Relaxed structures from a DFT study of an O vacancy in a stack of amorphous Al2O3 between TaN(001) electrodes with 4.8 more O per nm²

They can include metastable forms and reference structures, such as a clean host or a free molecule. Learned potentials proposed many of the starting structures, and made any amorphous part.

A periodic cell (Al74N65O122Ta65), relaxed in HSE06:
326
Lattice="11.2093 0 0 0 11.2093 0 0.498 0.6534 28.3626" pbc="T T T"
Ta 6.925 1.444 -0.002
N 0.662 0.16 0.106
Ta 2.84 0.627 0.125
N 9.135 1.964 0.129
N 2.345 2.781 0.14
N 10.799 4.517 0.083
N 3.927 5.342 0.102
N 5.619 7.96 0.119
Ta 7.833 8.276 0.07
N 9.951 8.852 0.071
N 3.136 9.66 0.145
Ta 5.249 10.217 0.117
N 6.588 3.658 0.15
Ta 0.996 9.131 0.166
N 7.411 10.537 0.231
Ta 9.68 11.055 0.238
Ta 8.29 6.291 2.008
Ta 4.864 0.959 2.123
N 0.274 2.358 2.122
N 4.55 3.178 2.146
N 1.67 5.005 2.1
N 6.04 5.87 2.123
Ta 1.254 7.232 2.095
Ta 0.357 0.244 2.21
N 8.691 4.082 2.249
N 3.521 7.426 2.159
Ta 10.121 8.855 2.199
N 2.646 0.632 2.268
N 7.034 1.519 2.254
Ta 9.265 1.899 2.31
Ta 2.406 2.895 2.332
Ta 6.576 3.818 2.334
Ta 10.818 4.364 2.281
Ta 3.844 5.27 2.278
N 10.414 6.651 2.273
Ta 5.783 7.984 2.274
N 7.961 8.433 2.316
Ta 2.985 9.5 2.305
N 5.106 10.01 2.329
N 0.915 9.389 2.441
Ta 7.259 10.493 2.368
N 9.428 10.912 2.417
Ta 11.163 2.305 4.321
Ta 1.943 4.926 4.278
Ta 6.179 5.737 4.324
N 8.302 6.346 4.341
N 1.34 6.995 4.323
Ta 2.711 0.805 4.382
N 4.85 1.038 4.446
Ta 4.244 3.138 4.41
N 6.454 3.499 4.449
N 10.826 4.528 4.433
Ta 3.438 7.606 4.395
Ta 7.682 8.358 4.442
N 10.016 8.862 4.435
N 3.21 9.845 4.437
N 0.632 0.153 4.458
Ta 6.991 1.312 4.472
N 8.988 2.063 4.467
N 2.027 2.825 4.522
N 4.046 5.405 4.49
N 5.579 7.908 4.537
Ta 5.4 10.129 4.486
N 7.635 10.455 4.471
Ta 9.679 11.109 4.54
Ta 8.546 4.237 4.561
Ta 1.071 9.176 4.627
Ta 10.432 6.712 4.655
N 1.826 5.109 6.483
N 7.081 1.588 6.591
Ta 9.258 1.754 6.621
N 0.12 2.403 6.612
N 4.486 3.095 6.566
Ta 6.634 3.818 6.56
N 6.024 5.864 6.636
Ta 8.193 6.118 6.633
Ta 1.21 7.188 6.574
N 3.463 7.465 6.631
Ta 10.073 8.654 6.605
Ta 2.916 9.586 6.55
Ta 7.234 10.546 6.569
N 9.439 10.76 6.645
Ta 0.363 0.251 6.662
N 2.646 0.635 6.654
Ta 2.238 2.937 6.683
N 8.835 3.954 6.677
Ta 11.035 4.499 6.657
Ta 3.908 5.178 6.706
N 7.857 8.367 6.715
N 5.06 10.082 6.682
Ta 4.945 1.012 6.775
Ta 5.65 8.006 6.836
N 10.325 6.515 6.865
N 0.851 9.354 6.857
Ta 6.819 1.448 8.74
Ta 1.773 4.796 8.718
N 1.385 7.019 8.745
N 3.004 9.624 8.736
N 7.357 10.547 8.714
Ta 9.701 11.077 8.747
N 9.11 1.904 8.755
Ta 4.478 3.207 8.773
N 6.564 3.645 8.792
N 10.818 4.444 8.76
N 4.044 5.354 8.831
N 8.154 6.201 8.84
N 9.949 8.806 8.785
Ta 2.485 0.679 8.914
N 4.694 0.927 8.931
N 2.241 2.716 8.853
Ta 8.649 4.055 8.855
Ta 3.619 7.533 8.898
Ta 5.214 9.894 8.891
N 0.511 11.35 8.888
Ta 11.298 2.326 9.002
Ta 10.463 6.7 9.025
Ta 7.698 8.425 9.001
N 5.713 7.758 9.131
Ta 0.881 9.047 9.103
Ta 6.098 5.662 9.374
O 8.796 3.951 10.727
O 3.369 7.366 10.73
O 2.773 0.689 10.838
O 6.619 1.331 10.751
O 11.271 2.276 10.838
O 4.224 2.943 10.789
O 8.007 8.774 10.828
Al 4.722 1.01 10.933
O 1.796 4.822 10.867
O 10.569 6.388 10.878
O 0.839 9.163 10.901
O 4.948 10.254 10.912
O 9.713 11.172 10.864
O 6.154 5.319 11.156
Al 2.899 3.694 11.732
Al 8.907 9.896 11.791
Al 0.664 5.804 11.856
Al 10.724 1.027 11.987
Al 7.723 1.584 12.099
Al 9.584 3.894 12.268
Al 3.272 6.776 12.339
Al 4.212 9.589 12.375
O 9.361 2.149 12.594
Al 2.528 0.752 12.722
O 4.441 0.982 12.718
O 1.514 7.165 12.685
Al 0.92 9.012 12.681
O 6.632 2.836 12.85
Al 6.691 4.693 12.755
O 3.477 5.056 12.823
O 10.182 9.204 12.804
O 2.535 10.001 12.755
O 7.921 11.11 12.759
O 2.155 2.572 12.874
O 11.177 4.497 12.93
O 4.47 7.886 12.946
O 8.433 4.887 13.165
O 6.994 7.042 13.222
Al 5.452 1.928 13.829
Al 5.976 8.287 13.892
Al 8.407 6.441 14.002
O 5.135 9.933 13.956
O 5.735 4.881 14.246
Al 0.705 3.608 14.339
Al 3.964 4.556 14.496
O 9.999 7.089 14.454
O 7.893 9.119 14.539
Al 7.906 10.965 14.533
Al 9.943 8.978 14.569
O 0.598 9.233 14.627
O 2.688 0.445 14.726
O 6.619 1.001 14.824
O 4.26 2.76 14.804
Al 0.36 11.502 14.843
O 0.765 2.021 15.034
O 9.702 11.046 14.966
O 2.253 4.128 15.161
Al 3.891 10.396 15.177
Al 2.618 2.17 15.444
O 10.622 4.239 15.575
Al 6.024 6.003 15.585
O 3.989 6.099 15.595
O 7.801 6.236 15.616
Al 10.75 6.001 15.674
O 5.798 7.872 15.657
O 1.236 6.519 15.792
O 3.138 8.872 15.786
Al 1.468 8.314 15.883
Al 7.682 8.789 16.313
O 9.591 9.023 16.473
O 7.636 10.659 16.545
Al 6.317 0.704 16.563
Al 2.546 5.337 16.644
O 4.782 11.025 16.605
Al 4.227 7.742 16.65
O 0.353 11.15 16.65
Al 9.701 11.021 16.896
Al 9.73 3.456 16.984
O 8.122 4.081 17.077
O 2.522 1.886 17.216
O 9.904 6.344 17.171
O 9.639 1.706 17.253
O 3.949 4.251 17.349
O 6.081 5.473 17.27
O 6.286 2.057 17.532
Al 8.065 5.918 17.475
O 0.831 8.383 17.534
O 7.567 7.713 17.676
Al 10.322 7.95 17.722
Al 6.534 3.708 17.821
O 1.527 4.326 17.773
Al 1.532 0.517 17.869
O 3.127 6.837 17.864
O 4.939 8.782 18.001
Al 4.285 10.44 18.275
O 2.589 10.461 18.331
Al 2.954 3.251 18.417
O 10.194 3.906 18.69
Al 4.661 5.342 18.678
O 9.575 10.908 18.749
Al 1.825 7.659 18.863
Al 6.33 8.078 18.875
Al 9.991 1.448 18.993
Al 0.495 4.724 19.079
O 0.552 1.31 19.22
O 8.066 5.504 19.276
O 0.574 6.44 19.341
O 9.871 8.242 19.327
O 5.839 4.135 19.39
O 5.583 6.686 19.561
O 3.31 4.644 19.704
O 7.238 9.311 19.666
O 5.082 11.155 19.678
O 3.077 1.999 19.867
Al 8.993 9.686 20.013
Al 9.013 4.259 20.174
O 9.21 2.308 20.359
O 1.57 8.411 20.442
O 0.942 3.796 20.539
Al 6.589 5.479 20.518
Al 1.441 2.085 20.559
Al 11.037 7.663 20.601
Al 6.434 10.508 20.76
Al 4.354 1.158 21.01
O 8.163 10.988 21.058
O 10.064 5.312 21.278
O 7.599 4.249 21.376
Al 3.648 4.364 21.387
O 9.998 9.049 21.476
Al 8.702 1.281 21.712
O 4.961 5.506 21.708
O 5.905 0.662 21.843
O 7.676 6.837 21.825
O 5.87 9.148 21.871
Al 0.603 4.912 21.995
O 3.523 11.056 22.001
O 4.21 2.795 22.074
O 0.57 6.839 22.081
O 1.365 1.422 22.167
Al 1.751 8.184 22.327
O 10.14 0.607 22.542
O 2.358 4.955 22.542
Al 9.075 6.097 22.587
O 3.526 8.141 22.604
O 1.073 9.845 22.669
Al 6.865 8.003 22.841
Al 4.455 9.73 22.819
Al 10.521 10.079 22.752
O 7.697 2.068 22.937
O 11.151 3.558 22.995
Al 7.431 3.797 23.042
Al 4.363 6.588 22.952
Al 2.096 11.22 23.024
Al 11.177 1.848 23.322
Al 6.489 0.793 23.521
O 8.767 4.732 23.701
Al 4.518 3.049 23.836
O 5.818 7.008 23.836
O 9.791 7.164 23.86
O 5.973 4.12 23.975
O 7.783 8.831 24.063
O 5.599 10.348 24.09
O 1.578 7.839 24.336
O 5.113 1.524 24.42
O 3.873 5.7 24.403
O 3.171 10.317 24.38
O 1.061 0.808 24.546
O 10.33 9.79 24.497
O 9.969 2.299 24.639
O 2.865 3.185 24.571
Al 10.221 4.082 24.568
Al 2.292 4.926 24.561
O 0.478 5.255 24.599
O 7.771 11.447 24.684
Al 11.326 6.95 24.75
Al 5.534 5.545 25.1
Al 9.222 8.421 25.089
Al 7 9.945 25.288
Al 4.502 11.311 25.341
Al 2.467 8.949 25.366
Al 8.864 1.309 25.547
Al 2.065 1.995 25.584
Al 11.293 10.77 25.604
O 9.546 4.522 26.233
O 10.551 7.585 26.219
O 3.289 1.034 26.384
O 4.993 4.166 26.356
O 2.273 5.42 26.369
O 6.44 6.353 26.385
O 3.774 8.341 26.357
O 8.199 9.137 26.421
O 1.345 9.864 26.391
O 7.741 2.172 26.541
O 0.863 2.835 26.477
O 5.74 10.667 26.475
O 10.082 11.625 26.507
Ta 9.301 4.656 27.999
Ta 4.927 3.831 28.12
Ta 2.318 5.654 28.148
N 8.708 6.743 28.12
N 5.379 1.772 28.211
Ta 6.684 6.522 28.212
Ta 3.923 8.165 28.21
Ta 0.534 2.939 28.326
Ta 10.683 7.367 28.305
N 1.764 7.649 28.306

A periodic cell (Al74N65O123Ta65), relaxed in HSE06:
327
Lattice="11.2093 0 0 0 11.2093 0 0.498 0.6534 28.3626" pbc="T T T"
N 0.657 0.161 0.105
Ta 2.837 0.626 0.123
N 9.132 1.965 0.128
N 2.34 2.783 0.14
N 10.796 4.519 0.082
N 3.924 5.343 0.103
N 5.615 7.961 0.119
Ta 7.83 8.277 0.069
N 9.947 8.854 0.072
N 3.131 9.661 0.143
Ta 5.244 10.217 0.116
N 6.585 3.659 0.15
Ta 0.991 9.133 0.166
N 7.407 10.539 0.23
Ta 9.676 11.059 0.235
Ta 8.285 6.293 2.008
Ta 4.86 0.961 2.123
N 0.269 2.359 2.122
N 4.545 3.179 2.145
N 1.666 5.008 2.102
N 6.035 5.872 2.124
Ta 1.247 7.234 2.095
Ta 0.353 0.246 2.21
N 8.685 4.085 2.25
N 3.514 7.428 2.161
Ta 10.118 8.851 2.199
N 2.642 0.635 2.266
N 7.03 1.522 2.252
Ta 9.259 1.903 2.31
Ta 2.401 2.899 2.331
Ta 6.57 3.821 2.334
Ta 10.815 4.365 2.28
Ta 3.84 5.272 2.278
N 10.408 6.651 2.271
Ta 5.778 7.986 2.274
N 7.956 8.436 2.315
Ta 2.98 9.503 2.303
N 5.1 10.011 2.33
N 0.911 9.391 2.44
Ta 7.252 10.495 2.366
N 9.422 10.913 2.408
Ta 11.155 2.306 4.322
Ta 1.935 4.925 4.282
Ta 6.173 5.74 4.324
N 8.298 6.348 4.341
N 1.335 6.996 4.322
Ta 2.705 0.805 4.38
N 4.842 1.041 4.447
Ta 4.238 3.142 4.408
N 6.448 3.502 4.449
N 10.818 4.531 4.431
Ta 3.43 7.609 4.397
Ta 7.675 8.359 4.441
N 10.01 8.865 4.433
N 3.203 9.847 4.437
N 0.625 0.154 4.457
Ta 6.983 1.314 4.47
N 8.979 2.066 4.467
N 2.021 2.824 4.521
N 4.039 5.409 4.49
N 5.572 7.91 4.535
Ta 5.392 10.133 4.488
N 7.627 10.456 4.468
Ta 9.671 11.112 4.524
Ta 8.539 4.24 4.561
Ta 1.065 9.178 4.625
Ta 10.428 6.716 4.653
N 1.821 5.113 6.487
N 7.069 1.589 6.593
Ta 9.247 1.758 6.619
N 11.319 2.413 6.6
N 4.479 3.1 6.567
Ta 6.626 3.821 6.56
N 6.016 5.868 6.635
Ta 8.183 6.121 6.633
Ta 1.203 7.191 6.573
N 3.456 7.47 6.633
Ta 10.067 8.659 6.601
Ta 2.909 9.591 6.55
Ta 7.225 10.55 6.566
N 9.431 10.763 6.628
Ta 0.355 0.257 6.661
N 2.636 0.639 6.653
Ta 2.232 2.94 6.682
N 8.827 3.958 6.678
Ta 11.027 4.509 6.653
Ta 3.903 5.181 6.705
N 7.85 8.37 6.712
N 5.051 10.088 6.683
Ta 4.933 1.017 6.78
Ta 5.643 8.013 6.833
N 10.315 6.522 6.864
N 0.844 9.358 6.856
Ta 6.805 1.449 8.746
Ta 1.764 4.799 8.722
N 1.375 7.026 8.746
N 2.997 9.63 8.737
N 7.352 10.552 8.713
Ta 9.687 11.072 8.726
N 9.101 1.905 8.753
Ta 4.462 3.21 8.776
N 6.553 3.645 8.793
N 10.809 4.455 8.757
N 4.035 5.36 8.829
N 8.145 6.205 8.839
N 9.941 8.809 8.782
Ta 2.473 0.681 8.922
N 4.678 0.933 8.94
N 2.237 2.719 8.854
Ta 8.639 4.059 8.856
Ta 3.607 7.538 8.904
Ta 5.208 9.904 8.893
N 0.498 11.352 8.883
Ta 11.297 2.335 8.954
Ta 10.457 6.707 9.028
Ta 7.685 8.427 8.997
N 5.701 7.761 9.124
Ta 0.874 9.059 9.107
Ta 6.091 5.66 9.379
O 8.798 3.959 10.725
O 3.366 7.361 10.731
O 2.739 0.694 10.849
O 6.6 1.334 10.757
O 11.278 2.29 10.808
O 4.202 2.946 10.798
O 7.99 8.767 10.829
O 9.693 11.147 10.848
Al 4.69 1.018 10.949
O 1.79 4.836 10.866
O 10.565 6.4 10.878
O 0.841 9.195 10.902
O 4.948 10.268 10.911
O 6.15 5.32 11.159
Al 2.884 3.709 11.745
Al 8.896 9.876 11.798
Al 10.626 1.072 11.862
Al 0.664 5.827 11.862
Al 7.688 1.587 12.115
Al 9.586 3.907 12.265
Al 3.271 6.794 12.353
Al 4.245 9.592 12.384
O 9.349 2.147 12.572
Al 2.449 0.729 12.736
O 4.405 0.988 12.733
O 1.515 7.187 12.686
Al 0.93 9.08 12.688
Al 6.688 4.713 12.767
O 3.473 5.067 12.833
O 10.177 9.2 12.806
O 2.583 9.971 12.772
O 7.931 11.112 12.761
O 2.112 2.611 12.898
O 6.616 2.844 12.857
O 11.178 4.502 12.917
O 4.505 7.881 12.935
O 0.569 0.332 12.988
O 8.435 4.876 13.173
O 7.005 7.015 13.226
Al 5.437 1.924 13.835
Al 6.002 8.279 13.896
Al 8.426 6.431 14.011
O 5.16 9.93 13.963
Al 0.762 3.565 14.282
O 5.733 4.873 14.257
Al 3.964 4.552 14.507
O 10.015 7.084 14.457
O 7.897 9.111 14.532
Al 7.925 10.963 14.54
Al 9.957 8.979 14.57
O 0.611 9.254 14.64
O 2.666 0.422 14.761
O 6.627 1.001 14.814
O 4.254 2.75 14.819
Al 0.437 11.467 14.867
O 9.732 11.04 14.957
O 0.777 2.01 15.062
O 2.263 4.126 15.172
Al 3.897 10.387 15.171
Al 2.618 2.161 15.478
O 10.642 4.223 15.554
Al 6.033 5.997 15.592
O 3.999 6.099 15.604
O 7.81 6.227 15.619
Al 10.773 5.98 15.664
O 5.811 7.865 15.659
O 1.252 6.518 15.79
O 3.149 8.864 15.786
Al 1.478 8.309 15.882
Al 7.692 8.784 16.311
O 9.598 9.017 16.469
O 7.647 10.657 16.53
Al 6.324 0.701 16.554
Al 2.552 5.334 16.648
O 4.79 11.021 16.601
Al 4.237 7.736 16.652
O 0.373 11.133 16.673
Al 9.724 11.023 16.888
Al 9.754 3.448 16.964
O 8.142 4.071 17.075
O 9.655 1.7 17.245
O 2.535 1.876 17.244
O 9.922 6.331 17.164
O 6.096 5.462 17.274
O 3.956 4.247 17.354
O 6.3 2.05 17.529
Al 8.084 5.908 17.471
O 0.839 8.377 17.532
O 7.583 7.706 17.675
Al 10.331 7.941 17.716
Al 6.555 3.7 17.822
O 1.537 4.323 17.78
Al 1.546 0.504 17.892
O 3.135 6.835 17.87
O 4.955 8.777 17.999
O 2.604 10.447 18.347
Al 4.3 10.434 18.273
Al 2.964 3.251 18.428
O 10.206 3.89 18.686
Al 4.675 5.332 18.678
O 9.58 10.909 18.745
Al 1.833 7.658 18.863
Al 6.344 8.07 18.871
Al 9.999 1.45 18.988
Al 0.498 4.721 19.078
O 0.558 1.301 19.233
O 8.08 5.496 19.274
O 0.582 6.437 19.343
O 9.881 8.24 19.321
O 5.854 4.126 19.391
O 5.596 6.68 19.559
O 3.325 4.639 19.709
O 7.247 9.306 19.664
O 5.092 11.153 19.677
O 3.084 1.995 19.879
Al 9.002 9.685 20.006
Al 9.023 4.249 20.171
O 9.213 2.305 20.358
O 1.575 8.408 20.443
O 0.95 3.795 20.54
Al 6.601 5.474 20.516
Al 1.446 2.083 20.565
Al 11.043 7.662 20.598
Al 6.442 10.504 20.757
Al 4.361 1.154 21.011
O 8.169 10.985 21.056
O 10.071 5.306 21.276
O 7.608 4.246 21.378
Al 3.657 4.361 21.392
O 10.004 9.048 21.472
Al 8.705 1.278 21.709
O 4.968 5.504 21.711
O 5.91 0.656 21.844
O 7.682 6.834 21.822
O 5.876 9.144 21.868
Al 0.608 4.91 21.992
O 3.527 11.053 22.002
O 4.218 2.793 22.079
O 0.573 6.837 22.082
O 1.371 1.422 22.173
Al 1.754 8.182 22.324
O 10.143 0.606 22.543
O 2.363 4.953 22.544
Al 9.082 6.093 22.583
O 3.53 8.14 22.605
O 1.076 9.844 22.67
Al 10.524 10.078 22.749
Al 6.871 8 22.838
Al 4.461 9.727 22.814
O 7.7 2.065 22.937
O 11.157 3.557 22.997
Al 7.436 3.795 23.043
Al 4.369 6.588 22.952
Al 2.101 11.218 23.025
Al 11.18 1.846 23.323
Al 6.491 0.791 23.521
O 8.772 4.73 23.701
Al 4.523 3.047 23.84
O 5.825 7.006 23.835
O 9.793 7.163 23.859
O 5.979 4.118 23.979
O 7.785 8.83 24.061
O 5.599 10.345 24.09
O 1.579 7.838 24.337
O 5.117 1.522 24.422
O 3.877 5.701 24.404
O 3.17 10.319 24.383
O 1.061 0.808 24.549
O 10.33 9.789 24.495
O 9.97 2.299 24.64
O 2.869 3.185 24.574
Al 10.225 4.081 24.567
Al 2.295 4.926 24.556
O 0.481 5.254 24.601
Al 11.327 6.949 24.748
O 7.77 11.445 24.686
Al 5.538 5.545 25.099
Al 9.223 8.421 25.086
Al 6.999 9.943 25.287
Al 4.501 11.309 25.34
Al 2.466 8.95 25.365
Al 8.863 1.31 25.545
Al 2.064 1.996 25.583
Al 11.292 10.77 25.602
O 9.546 4.522 26.233
O 10.551 7.585 26.219
O 3.288 1.034 26.384
O 4.993 4.166 26.357
O 2.274 5.421 26.368
O 6.439 6.353 26.386
O 3.772 8.341 26.357
O 8.199 9.135 26.42
O 1.343 9.864 26.391
O 7.74 2.173 26.54
O 0.862 2.837 26.476
O 5.739 10.665 26.475
O 10.08 11.625 26.506
Ta 9.299 4.657 27.997
Ta 4.923 3.833 28.12
Ta 2.314 5.655 28.145
N 8.706 6.743 28.121
N 5.376 1.773 28.211
Ta 6.681 6.524 28.213
Ta 3.92 8.165 28.209
Ta 0.532 2.94 28.325
Ta 10.679 7.369 28.303
N 1.761 7.65 28.306
Ta 7.419 2.099 28.359
